Relaxed structures from a DFT study of 4H-SiC (P63mc) with Sn on 0.781% of the Si sites (3.8×10²⁰ cm⁻³); periodic array of neutral dopants, site beside 4 C (hexagonal), at the undoped r2SCAN lattice

They can include metastable forms, forms that only their symmetry keeps from distorting, and reference structures, such as a clean host or a free molecule. Many lattices were held, and may come from another functional.

A doped cell (128 C, 127 Si and 1 Sn atoms), relaxed in r2SCAN on the undoped crystal's lattice:
256
Lattice="12.3113 0 0 -6.1556 10.6619 0 0 0 20.1545" pbc="T T T"
Si 0.002 0.001 0.006
Si 3.08 0 0.005
Si 6.154 0 0.005
Si 9.232 0.001 0.006
Si -1.539 2.667 0.004
Si 1.54 2.667 0.005
Si 4.617 2.665 0.001
Si 7.694 2.667 0.005
Si -3.078 5.331 0
Si 0 5.331 0
Si 3.077 5.329 0.005
Si 6.157 5.329 0.005
Si -4.615 7.996 0.004
Si -1.539 7.996 0
Si 1.538 7.996 0.004
Si 4.617 7.994 0.006
C 0 0 1.892
C 3.079 -0.001 1.891
C 6.155 -0.001 1.891
C 9.233 0 1.892
C -1.539 2.667 1.89
C 1.539 2.667 1.891
C 4.617 2.665 1.888
C 7.695 2.667 1.891
C -3.077 5.331 1.888
C -0.001 5.331 1.888
C 3.077 5.331 1.891
C 6.157 5.331 1.891
C -4.616 7.996 1.89
C -1.539 7.996 1.888
C 1.538 7.996 1.89
C 4.617 7.996 1.892
Si 0 1.778 2.521
Si 3.078 1.777 2.519
Si 6.155 1.777 2.519
Si 9.234 1.778 2.521
Si -1.539 4.443 2.52
Si 1.538 4.443 2.52
Si 4.617 4.442 2.519
Si 7.696 4.443 2.52
Si -3.077 7.108 2.52
Si -0.001 7.108 2.52
Si 3.077 7.108 2.521
Si 6.156 7.108 2.521
Si -4.616 9.773 2.521
Si -1.539 9.772 2.52
Si 1.539 9.773 2.521
Si 4.617 9.773 2.521
C 0 1.777 4.413
C 3.078 1.777 4.412
C 6.156 1.777 4.412
C 9.234 1.777 4.413
C -1.539 4.443 4.414
C 1.537 4.443 4.411
C 4.617 4.443 4.412
C 7.696 4.443 4.411
C -3.077 7.108 4.414
C 0 7.108 4.414
C 3.077 7.108 4.413
C 6.156 7.108 4.413
C -4.617 9.773 4.413
C -1.539 9.771 4.411
C 1.539 9.773 4.413
C 4.617 9.773 4.414
Si 0 0 5.037
Si 9.233 0 5.037
Si -1.539 2.666 5.037
Si 1.538 2.667 5.033
Si 4.617 2.665 5.034
Si 7.695 2.667 5.033
Si -3.077 5.331 5.038
Si 0 5.331 5.038
Si 3.076 5.33 5.033
Si 6.157 5.33 5.033
Si -4.616 7.996 5.037
Si -1.539 7.996 5.038
Si 1.539 7.996 5.037
Si 4.617 7.996 5.037
Si -3.076 10.661 5.033
Si -0.001 10.661 5.033
C 0.002 0.001 6.924
C 9.232 0.001 6.924
C -1.539 2.666 6.925
C 1.539 2.669 6.918
C 4.617 2.665 6.921
C 7.695 2.669 6.918
C -3.077 5.331 6.926
C 0 5.331 6.926
C 3.075 5.329 6.918
C 6.159 5.329 6.918
C -4.616 7.996 6.925
C -1.539 7.996 6.926
C 1.538 7.996 6.925
C 4.617 7.995 6.924
C -3.075 10.66 6.918
C -0.003 10.66 6.918
Si 1.547 0.893 7.542
Si 7.686 0.893 7.542
Si 4.617 6.21 7.542
Si 4.617 0.889 7.551
Si 10.772 0.889 7.555
Si 0 3.554 7.556
Si 3.078 3.554 7.551
Si 6.155 3.554 7.551
Si 9.233 3.554 7.556
Si -1.539 6.219 7.558
Si 1.539 6.219 7.556
Si 7.694 6.219 7.556
Si -3.078 8.885 7.556
Si 0 8.885 7.556
Si 3.077 8.884 7.555
Si 6.156 8.884 7.555
C 1.558 0.899 9.424
C 4.617 0.89 9.444
C 7.676 0.899 9.424
C 3.079 3.553 9.444
C 6.154 3.553 9.444
C 4.617 6.198 9.424
C 10.772 0.888 9.452
C 0.001 3.554 9.451
C 9.233 3.554 9.451
C -1.539 6.219 9.453
C 1.54 6.219 9.451
C 7.694 6.219 9.451
C -3.078 8.886 9.451
C 0 8.886 9.451
C 3.078 8.885 9.452
C 6.155 8.885 9.452
Si 0.029 0.017 10.043
Si 9.204 0.017 10.043
Si 4.617 7.963 10.043
Si 3.084 0.003 10.07
Si 6.15 0.003 10.07
Si -1.539 2.665 10.076
Si 1.544 2.669 10.07
Si 4.617 2.665 10.07
Si 7.689 2.669 10.07
Si -3.078 5.331 10.076
Si 0 5.331 10.076
Si 3.078 5.324 10.07
Si 6.156 5.324 10.07
Si -4.617 7.997 10.076
Si -1.539 7.997 10.076
Si 1.539 7.997 10.076
C 0.161 0.093 11.897
C 9.073 0.093 11.897
C 4.617 7.811 11.897
C 3.102 0.004 11.961
C 6.131 0.004 11.961
C 1.554 2.685 11.961
C 4.617 2.665 11.961
C 7.679 2.685 11.961
C 10.772 2.662 11.968
C -3.078 5.331 11.966
C 0 5.331 11.966
C 3.069 5.308 11.961
C 6.165 5.308 11.961
C -1.539 7.997 11.966
C 1.542 7.998 11.968
C 7.692 7.998 11.968
Si 0.031 1.807 12.591
Si 3.083 1.78 12.594
Si 6.15 1.78 12.594
Si 9.202 1.807 12.591
Si -1.539 4.443 12.597
Si 1.541 4.441 12.595
Si 4.617 4.436 12.594
Si 7.693 4.441 12.595
Si -3.078 7.108 12.597
Si 0 7.108 12.597
Si 3.068 7.066 12.591
Si 6.166 7.066 12.591
Si -4.576 9.786 12.591
Si -1.539 9.776 12.595
Si 1.498 9.786 12.591
Sn 4.617 9.773 12.603
C 0.002 1.774 14.493
C 3.079 1.777 14.491
C 6.155 1.777 14.491
C 9.232 1.774 14.493
C -1.539 4.442 14.493
C 1.539 4.442 14.493
C 4.617 4.441 14.491
C 7.694 4.442 14.493
C -3.078 7.108 14.493
C 0 7.108 14.493
C 3.082 7.108 14.493
C 6.152 7.108 14.493
C -4.619 9.777 14.493
C -1.539 9.774 14.493
C 1.541 9.777 14.493
C 4.617 9.773 14.697
Si 3.079 0.002 15.119
Si 6.155 0.002 15.119
Si -1.539 2.664 15.115
Si 1.541 2.665 15.119
Si 4.617 2.665 15.117
Si 7.693 2.665 15.119
Si -3.078 5.331 15.117
Si 0 5.331 15.117
Si 3.079 5.329 15.119
Si 6.155 5.329 15.119
Si -4.618 7.997 15.115
Si -1.539 7.997 15.117
Si 1.54 7.997 15.115
Si 0.016 0.01 15.167
Si 9.217 0.01 15.167
Si 4.617 7.977 15.167
C 0.014 0.008 17.042
C 3.078 0.001 17.008
C 6.155 0.001 17.008
C 9.219 0.008 17.042
C -1.539 2.664 17.006
C 1.54 2.665 17.008
C 4.617 2.665 17.007
C 7.693 2.665 17.008
C -3.078 5.331 17.005
C 0 5.331 17.005
C 3.079 5.33 17.008
C 6.155 5.33 17.008
C -4.618 7.997 17.006
C -1.539 7.997 17.005
C 1.54 7.997 17.006
C 4.617 7.98 17.042
Si 4.617 0.888 17.638
Si 0 3.554 17.637
Si 3.078 3.554 17.638
Si 6.156 3.554 17.638
Si 9.233 3.554 17.637
Si -1.539 6.219 17.636
Si 1.539 6.219 17.637
Si 7.694 6.219 17.637
Si -3.078 8.885 17.637
Si 0 8.885 17.637
Si 1.547 0.893 17.655
Si 7.686 0.893 17.655
Si 10.772 0.892 17.651
Si 4.617 6.21 17.655
Si 3.075 8.883 17.651
Si 6.158 8.883 17.651
C 1.544 0.891 19.543
C 4.617 0.889 19.532
C 7.69 0.891 19.543
C 10.772 0.89 19.541
C 0 3.554 19.532
C 3.078 3.554 19.532
C 6.156 3.554 19.532
C 9.233 3.554 19.532
C -1.539 6.219 19.53
C 1.539 6.219 19.532
C 4.617 6.214 19.543
C 7.694 6.219 19.532
C -3.078 8.885 19.532
C 0 8.885 19.532
C 3.077 8.884 19.541
C 6.157 8.884 19.541

A doped cell (128 C, 127 Si and 1 Sn atoms), relaxed in r2SCAN on the undoped crystal's lattice:
256
Lattice="12.3113 0 0 -6.1556 10.6619 0 0 0 20.1545" pbc="T T T"
Sn 0 0 0.01
Si 6.156 0 0
Si -3.077 5.331 0
Si 3.077 5.331 0
C 3.076 -0.001 1.89
C 6.156 -0.001 1.89
C 9.235 -0.001 1.89
C -1.538 2.664 1.89
C 1.538 2.664 1.89
C 4.616 2.665 1.888
C 7.695 2.665 1.888
C -3.077 5.331 1.89
C 0 5.33 1.889
C 3.077 5.331 1.89
C 6.156 5.332 1.888
C -4.617 7.998 1.89
C -1.539 7.997 1.889
C 1.539 7.997 1.889
C 4.617 7.998 1.89
C 0 0 2.1
Si 3.078 1.777 2.524
Si 6.156 1.777 2.52
Si 9.234 1.777 2.524
Si -1.539 4.443 2.523
Si 1.539 4.443 2.523
Si 4.617 4.442 2.52
Si 7.695 4.442 2.52
Si -3.078 7.107 2.523
Si 0 7.108 2.52
Si 3.078 7.107 2.523
Si 6.156 7.108 2.524
Si -1.538 9.774 2.523
Si 1.538 9.774 2.523
Si 0 1.797 2.571
Si -4.6 9.764 2.571
Si 4.6 9.764 2.571
C 3.076 1.776 4.42
C 6.156 1.777 4.415
C 9.235 1.776 4.42
C -1.54 4.443 4.418
C 1.54 4.443 4.418
C 4.617 4.442 4.415
C 7.694 4.442 4.415
C -3.077 7.107 4.418
C 0 7.108 4.415
C 3.077 7.107 4.418
C 6.156 7.11 4.42
C -1.538 9.774 4.418
C 1.538 9.774 4.418
C 0 1.794 4.452
C -4.602 9.765 4.452
C 4.602 9.765 4.452
Si 0 0 5.05
Si 6.156 0.001 5.041
Si 4.617 2.666 5.04
Si 7.694 2.666 5.04
Si -3.078 5.331 5.041
Si 0 5.331 5.04
Si 3.078 5.331 5.041
Si 6.156 5.331 5.04
Si -1.538 7.996 5.04
Si 1.538 7.996 5.04
Si 3.084 0 5.054
Si 9.227 0 5.054
Si -1.542 2.671 5.054
Si 1.542 2.671 5.054
Si -4.613 7.991 5.054
Si 4.613 7.991 5.054
C 0 0 6.936
C 3.081 0.002 6.938
C 6.156 0.001 6.929
C 9.23 0.002 6.938
C 1.542 2.668 6.938
C 4.617 2.666 6.929
C 7.694 2.666 6.929
C 10.769 2.668 6.938
C -3.079 5.33 6.929
C 0 5.331 6.928
C 3.079 5.33 6.929
C 6.156 5.33 6.929
C -1.539 7.996 6.928
C 1.539 7.996 6.928
C 4.617 7.992 6.938
C 7.695 7.992 6.938
Si 1.54 0.889 7.564
Si 4.619 0.89 7.563
Si 7.693 0.89 7.563
Si 10.772 0.889 7.564
Si 0 3.555 7.563
Si 3.08 3.555 7.563
Si 6.156 3.554 7.559
Si 9.231 3.555 7.563
Si -1.539 6.219 7.559
Si 1.539 6.219 7.559
Si 4.617 6.217 7.563
Si 7.694 6.217 7.563
Si -3.077 8.885 7.563
Si 0 8.885 7.559
Si 3.077 8.885 7.563
Si 6.156 8.884 7.564
C 1.539 0.889 9.456
C 4.618 0.89 9.455
C 7.694 0.89 9.455
C 10.772 0.889 9.456
C 0 3.554 9.455
C 3.079 3.554 9.455
C 6.156 3.554 9.453
C 9.232 3.554 9.455
C -1.539 6.219 9.452
C 1.539 6.219 9.452
C 4.617 6.218 9.455
C 7.694 6.218 9.455
C -3.077 8.885 9.455
C 0 8.885 9.452
C 3.077 8.885 9.455
C 6.156 8.885 9.456
Si 0 0 10.078
Si 3.078 0 10.078
Si 6.156 0.001 10.077
Si 9.233 0 10.078
Si -1.539 2.666 10.078
Si 1.539 2.666 10.078
Si 4.618 2.666 10.078
Si 7.694 2.666 10.078
Si -3.078 5.331 10.077
Si 0 5.332 10.075
Si 3.078 5.331 10.077
Si 6.156 5.33 10.078
Si -4.617 7.996 10.078
Si -1.538 7.996 10.075
Si 1.538 7.996 10.075
Si 4.617 7.996 10.078
C 0 0 11.965
C 3.078 0 11.965
C 6.156 0 11.963
C 9.233 0 11.965
C -1.539 2.666 11.965
C 1.539 2.666 11.965
C 4.617 2.666 11.965
C 7.694 2.666 11.965
C -3.078 5.331 11.963
C 0 5.332 11.962
C 3.078 5.331 11.963
C 6.156 5.33 11.965
C -4.616 7.996 11.965
C -1.538 7.996 11.962
C 1.538 7.996 11.962
C 4.616 7.996 11.965
Si 0 1.776 12.596
Si 3.079 1.777 12.594
Si 6.156 1.777 12.596
Si 9.233 1.777 12.594
Si -1.538 4.444 12.592
Si 1.538 4.444 12.592
Si 4.617 4.442 12.596
Si 7.695 4.442 12.596
Si -3.076 7.107 12.592
Si 0 7.108 12.594
Si 3.076 7.107 12.592
Si 6.156 7.107 12.594
Si -4.618 9.774 12.596
Si -1.538 9.772 12.592
Si 1.538 9.772 12.592
Si 4.618 9.774 12.596
C 0 1.776 14.49
C 3.079 1.777 14.487
C 6.156 1.777 14.49
C 9.233 1.777 14.487
C -1.538 4.446 14.483
C 1.538 4.446 14.483
C 4.617 4.443 14.49
C 7.695 4.443 14.49
C -3.074 7.107 14.483
C 0 7.108 14.488
C 3.074 7.107 14.483
C 6.156 7.107 14.487
C -4.617 9.774 14.49
C -1.536 9.771 14.483
C 1.536 9.771 14.483
C 4.617 9.774 14.49
Si 0 0 15.121
Si -1.54 2.671 15.104
Si 1.54 2.671 15.104
Si 4.617 2.665 15.114
Si 7.695 2.665 15.114
Si -3.076 5.332 15.11
Si 0 5.332 15.111
Si 3.076 5.332 15.11
Si 6.156 5.331 15.114
Si -4.612 7.993 15.104
Si -1.538 7.996 15.111
Si 1.538 7.996 15.111
Si 4.612 7.993 15.104
Si -3.072 10.659 15.104
Si 0 10.66 15.11
Si 3.072 10.659 15.104
C 0 0 17.025
C -1.541 2.678 16.985
C 1.541 2.678 16.985
C 4.617 2.666 17.003
C 7.694 2.666 17.003
C -3.076 5.332 16.998
C 0 5.332 17
C 3.076 5.332 16.998
C 6.156 5.331 17.003
C -4.607 7.988 16.985
C -1.538 7.996 17
C 1.538 7.996 17
C 4.607 7.988 16.985
C -3.066 10.658 16.985
C 0 10.66 16.998
C 3.066 10.658 16.985
Si 1.57 0.906 17.604
Si 4.622 0.887 17.631
Si 7.689 0.887 17.631
Si 10.742 0.906 17.604
Si 0 3.554 17.626
Si 3.079 3.559 17.631
Si 6.156 3.554 17.634
Si 9.232 3.559 17.631
Si -1.538 6.22 17.632
Si 1.538 6.22 17.632
Si 4.613 6.216 17.631
Si 7.699 6.216 17.631
Si 6.156 8.849 17.604
Si -3.078 8.885 17.626
Si 0 8.884 17.632
Si 3.078 8.885 17.626
C 4.641 0.889 19.527
C 7.67 0.889 19.527
C 1.7 0.982 19.464
C 10.611 0.982 19.464
C 0 3.551 19.525
C 3.091 3.575 19.527
C 6.156 3.554 19.529
C 9.221 3.575 19.527
C -1.538 6.22 19.529
C 1.538 6.22 19.529
C 4.605 6.198 19.527
C 7.706 6.198 19.527
C 6.156 8.698 19.464
C -3.08 8.886 19.525
C 0 8.884 19.529
C 3.08 8.886 19.525
Si 3.119 0.007 20.149
Si 9.192 0.007 20.149
Si 1.566 2.698 20.149
Si 10.745 2.698 20.149
Si 4.602 7.957 20.149
Si 7.709 7.957 20.149
Si 4.62 2.667 20.152
Si 7.691 2.667 20.152
Si 0 5.331 20.152
Si 6.156 5.327 20.152
Si -1.539 7.996 20.152
Si 1.539 7.996 20.152
